Relaxed crystal structures

TiGeO3 (I4/m), relaxed in HSE06:
{"group": "I4/m", "cell": {"a": 12.556, "c": 3.66}, "sites": [["Ge", "8h", 0.1317, 0.1987, 0], ["Ti", "8h", 0.1428, 0.4615, 0], ["O", "8h", 0.0221, 0.6033, 0], ["O", "8h", 0.199, 0.3291, 0], ["O", "8h", 0.2545, 0.5508, 0]]}

PbHfO3 (I4/m), relaxed in HSE06:
{"group": "I4/m", "cell": {"a": 13.259, "c": 3.95}, "sites": [["Pb", "8h", 0.1453, 0.182, 0], ["Hf", "8h", 0.1443, 0.4652, 0], ["O", "8h", 0.0222, 0.6011, 0], ["O", "8h", 0.212, 0.3342, 0], ["O", "8h", 0.2579, 0.5555, 0]]}

TiSnO3 (I4/m), relaxed in HSE06:
{"group": "I4/m", "cell": {"a": 12.506, "c": 3.724}, "sites": [["Sn", "8h", 0.133, 0.1811, 0], ["Ti", "8h", 0.1419, 0.4606, 0], ["O", "8h", 0.0211, 0.6047, 0], ["O", "8h", 0.206, 0.3319, 0], ["O", "8h", 0.2544, 0.5502, 0]]}

PbZrO3 (I4/m), relaxed in HSE06:
{"group": "I4/m", "cell": {"a": 13.304, "c": 3.966}, "sites": [["Pb", "8h", 0.1463, 0.1825, 0], ["Zr", "8h", 0.1451, 0.4656, 0], ["O", "8h", 0.0221, 0.6017, 0], ["O", "8h", 0.2128, 0.334, 0], ["O", "8h", 0.2576, 0.5564, 0]]}
